Relaxed structures from a DFT study of an adatom of S on free-standing monolayer GeS (puckered)

They can include metastable forms and reference structures, such as a clean host or a free molecule. Learned potentials proposed many of the starting structures, and made any amorphous part.

A slab (Ge50S51), relaxed in HSE06:
101
Lattice="17.7165 0 0 0 23.2662 0 0 0 19" pbc="T T F"
Ge 3.489 4.504 7.349
Ge 10.683 4.506 7.348
Ge 14.246 4.505 7.279
Ge 17.645 4.504 7.281
Ge 7.086 4.553 7.348
Ge 3.537 9.225 7.332
Ge 7.086 9.204 7.331
Ge 10.636 9.225 7.332
Ge 14.177 9.22 7.322
Ge 17.713 9.22 7.322
Ge 0.002 13.895 7.374
Ge 3.544 13.915 7.383
Ge 7.087 13.936 7.392
Ge 10.63 13.914 7.383
Ge 14.172 13.895 7.373
Ge 14.169 18.55 7.422
Ge 0.006 18.552 7.426
Ge 0.02 0.027 7.524
Ge 3.572 -0.001 7.468
Ge 10.602 -0.001 7.468
Ge 14.155 0.027 7.521
Ge 3.547 18.62 7.461
Ge 7.087 18.609 7.461
Ge 10.627 18.62 7.46
Ge 7.087 23.236 7.457
S 1.773 7.633 7.639
S 5.307 7.607 7.633
S 8.866 7.608 7.633
S 12.4 7.634 7.638
S 15.945 7.624 7.624
S 1.729 2.884 7.694
S 5.312 2.946 7.685
S 8.86 2.947 7.684
S 12.443 2.886 7.691
S 15.945 2.99 7.669
S 1.777 12.303 7.666
S 5.32 12.324 7.677
S 8.853 12.324 7.677
S 12.396 12.303 7.666
S 15.945 12.298 7.661
S 5.308 17.001 7.743
S 8.865 17 7.742
S 15.946 16.964 7.73
S 1.787 21.634 7.724
S 12.387 21.634 7.724
S 1.768 16.993 7.755
S 12.406 16.992 7.751
S 5.319 21.628 7.774
S 8.855 21.628 7.774
S 15.945 21.637 7.844
S -0.001 5.296 9.608
S 3.519 5.276 9.622
S 7.087 5.295 9.63
S 10.654 5.276 9.621
S 14.174 5.296 9.607
S 7.087 9.942 9.624
S 0 9.95 9.627
S 3.549 9.954 9.63
S 10.624 9.954 9.63
S 14.173 9.95 9.627
S 7.087 0.69 9.742
S 0 14.594 9.686
S 3.543 14.623 9.69
S 7.087 14.646 9.696
S 10.631 14.623 9.69
S 14.174 14.594 9.685
S 0.139 0.551 9.811
S 14.036 0.557 9.807
S 3.544 0.718 9.757
S 10.631 0.719 9.757
S 0.032 19.279 9.779
S 3.532 19.325 9.751
S 7.087 19.296 9.762
S 10.643 19.324 9.75
S 14.143 19.275 9.775
Ge 15.945 20.624 9.849
Ge 1.738 6.888 9.938
Ge 5.291 6.883 9.924
Ge 8.882 6.883 9.924
Ge 12.436 6.888 9.937
Ge 15.945 6.874 9.932
Ge 5.324 2.317 10.003
Ge 8.85 2.317 10.002
Ge 1.737 2.355 10.016
Ge 12.437 2.358 10.013
Ge 1.77 11.542 9.955
Ge 5.319 11.545 9.959
Ge 8.854 11.545 9.959
Ge 12.403 11.542 9.955
Ge 15.945 11.539 9.955
Ge 1.767 16.191 10.036
Ge 5.31 16.239 10.023
Ge 8.864 16.239 10.022
Ge 12.407 16.191 10.033
Ge 15.945 16.174 10.021
Ge 1.816 21.017 10.035
Ge 12.359 21.014 10.034
Ge 5.326 20.917 10.063
Ge 8.849 20.917 10.063
Ge 15.945 0.771 11.235
S 15.938 21.712 11.721

A slab (Ge50S51, charge -1, net moment 1 μB), relaxed in r2SCAN+rVV10:
101
Lattice="17.6653 0 0 0 23.0312 0 0 0 19" pbc="T T F"
S 15.9 21.402 7.248
Ge 0.003 22.989 7.171
Ge 14.131 22.987 7.166
Ge 7.067 4.545 7.348
Ge 14.221 4.475 7.288
Ge 17.576 4.475 7.284
Ge 3.527 22.958 7.296
Ge 7.065 22.974 7.313
Ge 10.602 22.958 7.29
Ge 3.467 4.511 7.357
Ge 10.665 4.51 7.356
Ge 7.066 9.146 7.422
Ge 3.524 9.165 7.422
Ge 10.609 9.165 7.422
Ge 14.137 9.168 7.414
Ge 17.661 9.168 7.413
Ge -0.001 13.791 7.436
Ge 3.528 13.788 7.431
Ge 7.066 13.792 7.434
Ge 10.604 13.788 7.431
Ge 14.134 13.791 7.437
Ge 3.539 18.39 7.375
Ge 7.066 18.354 7.36
Ge 10.594 18.392 7.373
Ge 14.138 18.426 7.428
Ge 17.661 18.425 7.428
S 1.777 21.322 7.536
S 12.355 21.323 7.528
S 1.727 2.89 7.627
S 5.289 2.94 7.619
S 8.843 2.939 7.619
S 12.406 2.889 7.628
S 5.307 21.361 7.615
S 8.823 21.361 7.612
S 15.899 2.942 7.694
S 5.291 7.548 7.705
S 8.842 7.549 7.705
S 1.764 7.573 7.707
S 12.369 7.573 7.709
S 15.899 7.572 7.69
S 1.763 12.183 7.733
S 5.298 12.185 7.731
S 8.834 12.185 7.731
S 12.37 12.184 7.734
S 15.899 12.187 7.736
S 1.752 16.803 7.708
S 5.297 16.753 7.682
S 8.837 16.754 7.683
S 12.38 16.805 7.708
S 15.899 16.808 7.723
S 0.048 0.422 9.525
S 14.082 0.42 9.521
S 3.515 0.629 9.595
S 7.065 0.637 9.607
S 10.616 0.625 9.591
S 14.137 5.213 9.637
S 17.66 5.214 9.636
S 3.53 19.111 9.645
S 7.066 19.079 9.642
S 10.603 19.116 9.642
S 3.508 5.196 9.662
S 7.067 5.205 9.657
S 10.624 5.196 9.66
S 3.534 9.863 9.724
S 7.066 9.854 9.719
S 10.598 9.863 9.724
S 14.135 9.865 9.724
S 17.663 9.865 9.724
S 0 14.503 9.73
S 3.528 14.502 9.722
S 7.067 14.496 9.726
S 10.605 14.502 9.722
S 14.132 14.503 9.731
S 0.013 19.125 9.74
S 14.119 19.131 9.738
Ge 15.9 20.682 9.756
Ge 1.639 2.166 9.903
Ge 5.276 2.228 9.907
Ge 8.857 2.225 9.907
Ge 12.492 2.162 9.903
Ge 5.304 20.699 9.921
Ge 8.828 20.701 9.918
Ge 1.776 20.811 9.89
Ge 12.357 20.817 9.882
Ge 1.728 6.797 9.996
Ge 5.278 6.789 9.986
Ge 8.856 6.789 9.985
Ge 12.404 6.797 9.997
Ge 15.899 6.786 9.987
Ge 1.763 11.464 10.029
Ge 5.3 11.463 10.024
Ge 8.832 11.463 10.024
Ge 12.37 11.464 10.029
Ge 15.899 11.465 10.033
Ge 1.766 16.118 10.008
Ge 5.299 16.115 9.99
Ge 8.834 16.116 9.99
Ge 12.367 16.119 10.008
Ge 15.899 16.112 10.018
Ge 15.897 0.792 11.078
S 15.9 21.616 11.834

A slab (Ge50S51, charge -1, net moment 1 μB), relaxed in r2SCAN+rVV10:
101
Lattice="17.6653 0 0 0 23.0312 0 0 0 19" pbc="T T F"
Ge 0.017 4.503 6.946
Ge 3.516 4.504 6.945
Ge 7.024 4.487 7.049
Ge 14.174 4.486 7.049
Ge 0.008 9.144 7.036
Ge 3.526 9.144 7.036
Ge 10.599 9.141 7.046
Ge 7.057 9.153 7.047
Ge 14.142 9.153 7.048
Ge 10.599 4.524 7.054
Ge 0.003 13.787 7.058
Ge 3.531 13.787 7.058
Ge 7.063 13.78 7.057
Ge 10.6 13.78 7.057
Ge 14.136 13.78 7.057
Ge 0 18.425 7.092
Ge 3.533 18.425 7.092
Ge 7.067 18.397 7.069
Ge 10.6 18.38 7.064
Ge 14.132 18.396 7.069
Ge 7.069 22.987 7.091
Ge 10.6 22.969 7.079
Ge 14.13 22.988 7.092
Ge 0.012 0.015 7.16
Ge 3.522 0.015 7.159
S 1.766 2.979 7.19
S 1.767 7.545 7.336
S 8.826 7.545 7.344
S 12.373 7.545 7.344
S 5.299 7.557 7.342
S 15.9 7.557 7.342
S 8.831 16.77 7.349
S 12.368 16.77 7.349
S 5.277 2.881 7.364
S 8.833 2.921 7.365
S 12.365 2.921 7.365
S 15.921 2.881 7.366
S 1.767 12.181 7.351
S 5.296 12.177 7.351
S 8.832 12.174 7.352
S 12.368 12.173 7.352
S 15.904 12.177 7.351
S 1.767 16.808 7.373
S 5.294 16.795 7.362
S 15.905 16.794 7.363
S 1.767 21.403 7.402
S 5.302 21.388 7.372
S 8.837 21.362 7.374
S 12.363 21.362 7.374
S 15.897 21.39 7.375
S 0.008 5.204 9.285
S 3.526 5.204 9.284
S 7.051 5.226 9.338
S 10.599 5.243 9.345
S 14.148 5.226 9.338
S 0.004 9.858 9.34
S 3.53 9.859 9.34
S 7.064 9.861 9.347
S 10.599 9.855 9.343
S 14.135 9.861 9.347
S 7.076 0.635 9.389
S 10.599 0.629 9.374
S 14.122 0.636 9.39
S 0.002 14.484 9.356
S 3.532 14.485 9.356
S 7.063 14.477 9.353
S 10.6 14.474 9.353
S 14.136 14.477 9.353
S 3.54 19.099 9.388
S 7.071 19.067 9.363
S 10.6 19.05 9.364
S 14.128 19.068 9.363
S 17.66 19.098 9.388
S 3.578 0.552 9.479
S 17.62 0.553 9.48
Ge 1.767 6.776 9.646
Ge 5.254 6.806 9.64
Ge 8.812 6.831 9.64
Ge 12.387 6.831 9.64
Ge 15.945 6.807 9.64
Ge 1.767 11.46 9.648
Ge 5.291 11.46 9.648
Ge 8.832 11.46 9.647
Ge 12.367 11.46 9.647
Ge 15.908 11.46 9.648
Ge 8.832 16.084 9.647
Ge 12.368 16.084 9.647
Ge 5.268 2.237 9.701
Ge 8.831 2.238 9.67
Ge 12.366 2.239 9.67
Ge 15.928 2.238 9.702
Ge 1.767 16.095 9.662
Ge 5.299 16.091 9.656
Ge 15.9 16.091 9.656
Ge 1.767 20.719 9.695
Ge 5.313 20.71 9.671
Ge 8.838 20.668 9.667
Ge 12.362 20.668 9.667
Ge 15.887 20.709 9.673
Ge 1.766 2.115 9.987
S 1.769 2.44 12.055

A slab (Ge50S51, charge -1, net moment 1 μB), relaxed in HSE06:
101
Lattice="17.7165 0 0 0 23.2662 0 0 0 19" pbc="T T F"
Ge 0.003 23.191 7.176
Ge 14.171 23.191 7.179
Ge 3.47 4.521 7.335
Ge 10.705 4.519 7.336
Ge 14.25 4.516 7.254
Ge 17.64 4.518 7.252
Ge 7.088 4.56 7.325
Ge 7.087 18.524 7.336
S 15.945 21.602 7.254
Ge 3.539 23.171 7.275
Ge 7.086 23.189 7.295
Ge 10.633 23.171 7.273
Ge 3.539 9.241 7.394
Ge 7.087 9.214 7.393
Ge 10.635 9.24 7.394
Ge 14.176 9.248 7.385
Ge 17.714 9.248 7.385
Ge -0.001 13.919 7.407
Ge 3.54 13.917 7.404
Ge 7.087 13.922 7.407
Ge 10.633 13.918 7.405
Ge 14.174 13.92 7.408
Ge 3.552 18.563 7.352
Ge 10.621 18.563 7.352
Ge 14.175 18.598 7.402
Ge 17.714 18.597 7.399
S 1.787 21.529 7.512
S 12.386 21.529 7.509
S 1.721 2.905 7.614
S 12.454 2.902 7.617
S 5.303 2.957 7.601
S 8.871 2.956 7.602
S 15.946 3.002 7.634
S 5.324 21.575 7.592
S 8.848 21.575 7.591
S 5.306 7.621 7.686
S 8.868 7.62 7.685
S 1.771 7.655 7.687
S 12.402 7.655 7.687
S 15.945 7.656 7.671
S 1.769 12.313 7.706
S 5.314 12.315 7.704
S 8.859 12.315 7.704
S 12.404 12.314 7.707
S 15.945 12.317 7.709
S 5.313 16.924 7.657
S 8.861 16.924 7.658
S 1.76 16.976 7.684
S 12.414 16.977 7.687
S 15.944 16.983 7.697
S 0.056 0.393 9.528
S 14.118 0.388 9.531
S 3.525 0.621 9.567
S 7.087 0.634 9.582
S 10.649 0.619 9.567
S 3.516 5.245 9.628
S 7.087 5.248 9.624
S 10.658 5.244 9.628
S 14.177 5.276 9.601
S 17.714 5.277 9.599
S 3.545 19.298 9.616
S 7.086 19.266 9.611
S 10.628 19.3 9.615
S -0.001 9.976 9.686
S 3.546 9.973 9.686
S 7.087 9.961 9.679
S 10.628 9.972 9.686
S 14.175 9.976 9.686
S 7.087 14.646 9.693
S 0.001 14.655 9.693
S 3.539 14.652 9.688
S 10.634 14.652 9.689
S 14.173 14.654 9.695
S 0.016 19.316 9.703
S 14.158 19.319 9.706
Ge 15.946 20.866 9.734
Ge 1.644 2.154 9.884
Ge 5.29 2.223 9.882
Ge 8.884 2.222 9.883
Ge 12.531 2.15 9.887
Ge 5.321 20.888 9.891
Ge 8.851 20.889 9.89
Ge 1.787 21.001 9.859
Ge 12.386 21.004 9.855
Ge 5.292 6.831 9.955
Ge 8.882 6.831 9.955
Ge 15.945 6.843 9.959
Ge 1.735 6.851 9.966
Ge 12.439 6.85 9.966
Ge 1.77 11.572 9.993
Ge 5.318 11.569 9.988
Ge 8.856 11.569 9.988
Ge 12.404 11.572 9.994
Ge 15.945 11.574 9.998
Ge 1.772 16.268 9.977
Ge 5.315 16.265 9.958
Ge 8.858 16.265 9.959
Ge 12.401 16.267 9.979
Ge 15.945 16.262 9.985
Ge 15.947 0.726 11.094
S 15.954 21.786 11.824

A slab (Ge50S51, charge -2), relaxed in r2SCAN+rVV10:
101
Lattice="17.6653 0 0 0 23.0312 0 0 0 19" pbc="T T F"
Ge 0.025 4.398 6.814
Ge 3.495 4.392 6.967
Ge 14.166 4.434 6.985
S 1.769 2.866 7.123
S 15.887 2.875 7.077
Ge 7.015 4.445 7.124
Ge 10.638 4.465 7.134
Ge 0.015 9.118 7.168
Ge 3.517 9.131 7.18
Ge 14.179 9.141 7.188
Ge 7.052 9.157 7.182
Ge 10.609 9.171 7.18
Ge 3.536 13.815 7.247
Ge 7.063 13.818 7.247
Ge 7.107 22.896 7.158
Ge 10.622 22.907 7.19
Ge 0.051 0.219 7.299
Ge 0.016 13.814 7.256
Ge 10.625 13.812 7.253
Ge 14.159 13.804 7.255
Ge 7.087 18.424 7.255
Ge 10.628 18.39 7.25
Ge 14.169 18.447 7.284
Ge 0.009 18.477 7.298
Ge 3.528 18.486 7.28
Ge 3.571 0.052 7.354
Ge 14.149 0.052 7.408
S 5.293 2.829 7.432
S 8.839 2.901 7.432
S 1.77 7.525 7.443
S 8.835 7.565 7.442
S 12.377 7.575 7.441
S 12.379 2.858 7.461
S 15.924 7.527 7.461
S 5.297 7.554 7.454
S 1.777 12.203 7.527
S 5.3 12.202 7.526
S 8.841 12.215 7.527
S 12.39 12.192 7.529
S 15.923 12.198 7.53
S 5.282 16.842 7.545
S 8.854 16.765 7.514
S 12.42 16.8 7.55
S 5.348 21.307 7.451
S 8.877 21.281 7.496
S 12.394 21.341 7.529
S 15.927 16.827 7.571
S 1.772 16.852 7.569
S 1.742 21.508 7.552
S 15.952 21.526 7.599
S 0.017 5.012 9.238
S 3.523 5.12 9.337
S 14.148 5.174 9.346
S 7.11 0.586 9.434
S 7.058 5.205 9.411
S 10.611 5.231 9.415
S 10.579 0.609 9.47
S 0.017 9.838 9.479
S 3.533 9.841 9.489
S 14.157 9.84 9.496
S 7.07 9.856 9.486
S 10.606 9.856 9.487
S 3.538 14.512 9.539
S 7.064 14.515 9.536
S 10.625 14.498 9.544
S 14.162 14.488 9.55
S 10.624 19.033 9.539
S 7.085 19.064 9.537
S 3.6 0.516 9.612
S 17.612 0.821 9.611
S 0.021 14.507 9.552
S 14.171 19.145 9.567
S 0.017 19.162 9.571
S 3.532 19.199 9.557
S 14.038 0.558 9.724
Ge 8.816 2.202 9.731
Ge 1.728 6.622 9.706
Ge 15.976 6.64 9.73
Ge 5.231 6.734 9.731
Ge 8.822 6.802 9.724
Ge 12.428 6.783 9.719
Ge 5.24 2.132 9.775
Ge 12.341 2.209 9.799
Ge 1.77 11.436 9.809
Ge 5.292 11.443 9.805
Ge 12.392 11.44 9.808
Ge 15.928 11.433 9.811
Ge 8.837 11.455 9.805
Ge 1.779 16.13 9.845
Ge 5.299 16.135 9.827
Ge 8.849 16.123 9.807
Ge 12.398 16.106 9.837
Ge 8.857 20.654 9.804
Ge 12.362 20.715 9.823
Ge 1.77 20.836 9.828
Ge 5.336 20.806 9.766
Ge 15.919 16.114 9.85
Ge 15.928 20.797 9.863
Ge 15.862 2.36 10.013
Ge 1.181 2.425 10.896
S 17.038 2.502 12.186

A slab (Ge50S51, charge -2), relaxed in r2SCAN+rVV10:
101
Lattice="17.6653 0 0 0 23.0312 0 0 0 19" pbc="T T F"
Ge 0.07 4.454 6.666
Ge 3.463 4.455 6.665
Ge 6.983 4.491 6.732
Ge 14.216 4.49 6.733
Ge 10.599 4.553 6.711
Ge 10.599 9.164 6.749
Ge 10.599 18.338 6.687
Ge 7.074 18.401 6.723
Ge 14.125 18.401 6.724
Ge 7.078 22.952 6.681
Ge 10.599 22.951 6.678
Ge 14.12 22.952 6.681
Ge 0.002 0.014 6.795
Ge 3.531 0.014 6.795
Ge 0.013 9.167 6.757
Ge 3.521 9.167 6.757
Ge 7.043 9.176 6.757
Ge 14.156 9.175 6.757
Ge 0.009 13.832 6.775
Ge 3.524 13.832 6.775
Ge 7.052 13.813 6.758
Ge 10.599 13.806 6.752
Ge 14.146 13.813 6.758
Ge -0.001 18.502 6.804
Ge 3.534 18.502 6.804
S 5.337 21.342 6.95
S 1.767 2.938 7.014
S 5.264 2.874 7.046
S 15.935 2.873 7.047
S 8.828 2.953 6.995
S 12.37 2.953 6.995
S 1.767 7.572 7.048
S 8.82 7.573 7.04
S 12.379 7.573 7.04
S 8.823 12.201 7.042
S 12.376 12.201 7.042
S 8.829 16.737 6.994
S 12.37 16.737 6.994
S 5.281 16.827 7.041
S 15.918 16.827 7.041
S 8.854 21.338 6.969
S 12.345 21.338 6.969
S 15.862 21.343 6.95
S 1.766 21.403 6.979
S 5.291 7.582 7.058
S 15.908 7.582 7.058
S 1.767 12.219 7.069
S 5.283 12.212 7.059
S 15.916 12.212 7.059
S 1.767 16.877 7.083
S 7.105 0.603 8.974
S 10.599 0.626 8.967
S 14.093 0.603 8.975
S 0.005 5.217 9.016
S 3.528 5.218 9.016
S 7.047 5.227 9.025
S 10.599 5.247 9.011
S 14.151 5.227 9.025
S 10.599 9.888 9.038
S 7.055 14.513 9.045
S 10.599 14.49 9.041
S 14.143 14.513 9.045
S 10.599 19.029 8.972
S 7.088 19.073 8.995
S 14.111 19.073 8.995
S 3.595 0.44 9.093
S 17.603 0.439 9.094
S 0.006 9.894 9.059
S 3.527 9.894 9.059
S 7.061 9.895 9.051
S 14.138 9.895 9.051
S 0.005 14.542 9.061
S 3.528 14.542 9.061
S 3.549 19.189 9.077
S 17.65 19.189 9.078
Ge 8.824 2.214 9.281
Ge 12.374 2.214 9.282
Ge 8.807 6.824 9.327
Ge 12.391 6.823 9.327
Ge 8.83 11.495 9.334
Ge 12.369 11.495 9.334
Ge 8.834 16.119 9.3
Ge 12.364 16.119 9.3
Ge 5.302 16.154 9.33
Ge 15.897 16.154 9.331
Ge 8.849 20.656 9.269
Ge 12.35 20.656 9.269
Ge 5.33 20.799 9.281
Ge 15.869 20.799 9.281
Ge 1.767 20.877 9.329
Ge 5.211 2.105 9.351
Ge 15.987 2.104 9.352
Ge 1.767 6.783 9.355
Ge 5.254 6.806 9.354
Ge 15.944 6.806 9.354
Ge 1.767 11.496 9.361
Ge 5.289 11.495 9.351
Ge 15.91 11.495 9.351
Ge 1.767 16.167 9.358
Ge 1.767 1.564 10.858
S 1.767 0.086 12.335

A slab (Ge50S51, charge -2), relaxed in HSE06:
101
Lattice="17.7165 0 0 0 23.2662 0 0 0 19" pbc="T T F"
Ge 0.032 4.393 6.761
Ge 3.463 4.424 6.814
Ge 14.333 4.446 6.829
Ge 0.038 9.263 6.83
Ge 3.56 9.26 6.836
Ge 7.098 9.251 6.839
Ge 10.66 9.254 6.834
Ge 14.222 9.268 6.834
Ge 0.037 13.995 6.834
Ge 3.566 14.011 6.831
Ge 7.107 14.017 6.823
Ge 10.672 13.999 6.823
Ge 14.216 13.982 6.826
Ge 10.674 18.622 6.804
Ge 7.132 18.678 6.833
Ge 7.145 23.191 6.821
Ge 10.654 23.211 6.827
Ge 14.195 0.069 6.906
Ge 7.017 4.502 6.889
Ge 10.701 4.535 6.87
Ge 0.024 18.723 6.881
Ge 14.219 18.677 6.882
Ge 3.564 18.77 6.905
Ge 3.605 0.109 7.069
S 1.805 12.399 7.128
S 5.338 12.409 7.124
S 8.884 12.412 7.115
S 12.439 12.383 7.114
S 15.989 12.385 7.122
S 8.902 16.999 7.059
S 12.479 17.034 7.115
S 5.313 17.102 7.109
S 15.986 17.071 7.146
S 5.392 21.582 7.067
S 8.923 21.569 7.101
S 12.431 21.619 7.091
S 1.773 2.903 7.183
S 5.301 2.884 7.244
S 12.456 2.924 7.2
S 15.994 2.888 7.24
S 8.881 2.979 7.164
S 1.801 7.685 7.155
S 5.333 7.675 7.169
S 8.881 7.661 7.154
S 12.438 7.682 7.152
S 15.982 7.692 7.153
S 1.795 17.124 7.17
S 1.758 21.772 7.191
S 15.994 21.751 7.155
Ge 0.026 0.229 7.278
S 7.186 0.584 9.118
S 10.642 0.625 9.127
S 0.029 5.305 9.107
S 3.549 5.3 9.13
S 10.672 5.318 9.139
S 14.22 5.321 9.121
S 0.037 10.054 9.119
S 3.574 10.059 9.119
S 7.115 10.057 9.108
S 10.654 10.052 9.105
S 14.207 10.052 9.117
S 0.038 14.728 9.119
S 10.671 14.722 9.103
S 14.219 14.703 9.113
S 3.57 14.755 9.109
S 7.107 14.76 9.097
S 7.141 19.292 9.112
S 10.679 19.272 9.087
S 14.073 0.456 9.229
S 7.094 5.31 9.154
S 0.01 19.416 9.165
S 3.583 19.447 9.185
S 14.19 19.381 9.194
S 3.688 0.412 9.348
Ge 15.948 20.945 9.333
Ge 8.875 2.218 9.437
Ge 8.875 6.893 9.437
Ge 12.478 6.9 9.439
Ge 1.802 11.649 9.418
Ge 12.435 11.645 9.401
Ge 15.985 11.643 9.414
Ge 5.34 11.654 9.408
Ge 8.885 11.655 9.397
Ge 1.799 16.35 9.431
Ge 12.447 16.314 9.4
Ge 15.979 16.321 9.419
Ge 5.34 16.382 9.386
Ge 8.898 16.364 9.354
Ge 8.901 20.877 9.394
Ge 12.367 20.996 9.396
Ge 5.386 21.078 9.379
Ge 5.29 2.075 9.545
Ge 12.437 2.184 9.48
Ge 1.772 6.863 9.46
Ge 5.281 6.88 9.461
Ge 16.017 6.876 9.455
Ge 1.821 21.101 9.451
S 0.039 0.504 9.665
Ge 15.822 1.855 10.246
Ge 17.025 22.294 11.404
S 15.591 0.505 12.239

A slab (Ge50S51, charge -2), relaxed in HSE06:
101
Lattice="17.7165 0 0 0 23.2662 0 0 0 19" pbc="T T F"
Ge 0.059 4.452 6.56
Ge 3.484 4.452 6.561
Ge 6.99 4.47 6.632
Ge 10.63 4.544 6.603
Ge 14.27 4.47 6.632
Ge 0.01 9.239 6.641
Ge 3.533 9.239 6.641
Ge 7.067 9.244 6.64
Ge 10.63 9.229 6.63
Ge 14.193 9.244 6.639
Ge 10.63 13.93 6.645
Ge 10.63 18.485 6.583
Ge 7.095 18.556 6.629
Ge 14.165 18.556 6.629
Ge 7.101 23.135 6.591
Ge 10.63 23.128 6.578
Ge 14.158 23.135 6.591
Ge 7.072 13.936 6.653
Ge 14.187 13.936 6.652
Ge 0.009 13.955 6.673
Ge 3.534 13.955 6.673
Ge -0.002 18.671 6.725
Ge 3.545 18.671 6.725
Ge -0.002 23.246 6.78
Ge 3.545 23.247 6.781
S 8.852 2.948 6.9
S 12.408 2.948 6.9
S 1.772 2.956 6.916
S 1.772 7.647 6.936
S 8.847 7.64 6.926
S 12.413 7.64 6.926
S 5.308 7.654 6.945
S 15.952 7.654 6.945
S 5.298 12.334 6.95
S 8.848 12.324 6.929
S 12.412 12.324 6.929
S 15.962 12.334 6.95
S 8.853 16.885 6.884
S 12.407 16.885 6.884
S 5.292 16.987 6.944
S 15.968 16.987 6.944
S 5.352 21.531 6.867
S 8.88 21.516 6.872
S 12.379 21.516 6.872
S 15.907 21.53 6.867
S 1.772 21.598 6.934
S 5.27 2.856 6.978
S 15.99 2.856 6.978
S 1.772 12.341 6.962
S 1.772 17.045 6.996
S 7.141 0.567 8.879
S 10.63 0.594 8.859
S 14.118 0.567 8.879
S 0.004 5.275 8.892
S 3.54 5.275 8.892
S 7.067 5.269 8.904
S 10.63 5.283 8.887
S 14.193 5.269 8.903
S 0.004 9.99 8.933
S 3.539 9.99 8.933
S 7.084 9.991 8.924
S 10.63 9.984 8.91
S 14.176 9.991 8.924
S 7.076 14.648 8.934
S 10.63 14.624 8.929
S 14.184 14.648 8.934
S 7.116 19.23 8.896
S 10.63 19.183 8.863
S 14.144 19.23 8.896
S 0.005 14.678 8.954
S 3.538 14.678 8.954
S 3.566 19.361 8.997
S 17.693 19.361 8.996
S 3.643 0.375 9.078
S 17.617 0.375 9.078
Ge 8.857 2.184 9.179
Ge 12.403 2.184 9.179
Ge 1.772 6.836 9.234
Ge 5.274 6.853 9.233
Ge 8.834 6.86 9.203
Ge 12.426 6.86 9.203
Ge 15.986 6.853 9.232
Ge 1.772 11.589 9.243
Ge 5.307 11.589 9.231
Ge 8.857 11.59 9.211
Ge 12.403 11.59 9.211
Ge 15.953 11.589 9.231
Ge 5.318 16.288 9.224
Ge 8.861 16.254 9.186
Ge 12.399 16.254 9.186
Ge 15.941 16.288 9.224
Ge 8.879 20.813 9.165
Ge 12.38 20.813 9.165
Ge 5.359 20.971 9.189
Ge 15.9 20.971 9.189
Ge 5.248 2.061 9.282
Ge 16.012 2.062 9.282
Ge 1.772 16.3 9.259
Ge 1.772 21.034 9.26
Ge 1.771 1.481 10.941
S 1.771 0.043 12.44

A slab (Ge50S51, charge +2), relaxed in HSE06:
101
Lattice="17.7165 0 0 0 23.2662 0 0 0 19" pbc="T T F"
S 15.854 3.476 7.142
Ge 0.131 4.813 7.563
Ge 3.608 0.049 7.728
Ge 14.114 0.062 7.651
Ge 3.54 4.576 7.675
Ge 7.065 4.671 7.735
Ge 7.09 9.243 7.741
Ge 14.188 9.164 7.729
Ge 17.709 9.212 7.738
Ge 3.553 9.274 7.745
Ge 14.156 18.476 7.732
Ge 7.112 23.25 7.736
Ge 10.582 0.023 7.824
Ge 0.058 0.089 7.803
Ge 10.571 4.812 7.788
Ge 10.674 9.169 7.763
Ge -0.001 13.842 7.765
Ge 10.638 13.841 7.778
Ge 14.175 13.828 7.77
Ge 3.537 13.864 7.771
Ge 7.105 13.864 7.782
Ge 17.692 18.548 7.779
Ge 3.537 18.6 7.788
Ge 7.088 18.57 7.783
Ge 10.643 18.556 7.792
S 1.733 2.983 8.009
S 5.336 3.012 8.02
S 15.952 7.545 8.022
S 1.789 7.641 8.03
S 5.313 7.641 8.032
S 1.784 21.707 8.01
S 12.295 3.006 8.105
S 8.886 3.098 8.073
S 12.444 7.506 8.058
S 8.866 7.598 8.057
S 1.771 12.247 8.087
S 8.871 12.241 8.11
S 12.405 12.231 8.092
S 15.95 12.234 8.079
S 5.319 12.273 8.101
S 12.408 16.932 8.126
S 15.945 16.949 8.129
S 5.297 16.985 8.115
S 8.876 16.976 8.121
S 8.884 21.638 8.102
S 5.337 21.67 8.073
S 15.901 21.759 8.086
S 1.736 17.018 8.167
S 12.443 21.779 8.197
Ge 14.413 3.514 8.712
S 14.345 1.407 9.812
S 17.712 5.244 9.913
S 7.085 0.733 10.038
S 3.557 0.761 10.034
S 3.539 5.291 9.981
S 14.189 9.873 10.027
S 17.714 9.891 10.05
S 0.168 0.62 10.12
S 10.548 0.697 10.147
S 7.065 5.349 10.05
S 10.625 5.348 10.113
S 3.548 9.928 10.062
S 7.092 9.908 10.055
S 10.66 9.857 10.065
S 3.533 14.611 10.074
S 7.089 14.621 10.077
S 10.635 14.585 10.083
S 14.179 14.553 10.082
S 17.714 14.567 10.079
S 7.085 19.317 10.082
S 10.657 19.332 10.096
S 14.139 19.303 10.09
S 3.52 19.395 10.067
S 17.69 19.451 10.135
Ge 15.862 20.745 10.101
Ge 1.805 2.413 10.335
Ge 5.322 2.355 10.337
S 14.274 5.102 10.271
Ge 1.773 6.878 10.309
Ge 5.273 6.943 10.335
Ge 12.45 6.874 10.335
Ge 16.026 6.867 10.3
Ge 1.841 21.108 10.344
Ge 8.761 2.376 10.379
Ge 8.798 6.989 10.376
Ge 1.762 11.516 10.385
Ge 5.322 11.531 10.397
Ge 8.882 11.488 10.398
Ge 12.426 11.478 10.382
Ge 15.946 11.491 10.375
Ge 12.412 16.145 10.431
Ge 15.941 16.135 10.435
Ge 5.31 16.22 10.407
Ge 8.87 16.205 10.418
Ge 8.847 20.912 10.412
Ge 5.338 20.955 10.385
Ge 12.087 2.428 10.475
Ge 1.754 16.169 10.452
Ge 12.366 20.949 10.496
Ge 16.092 0.957 11.594
S 15.492 21.976 11.858
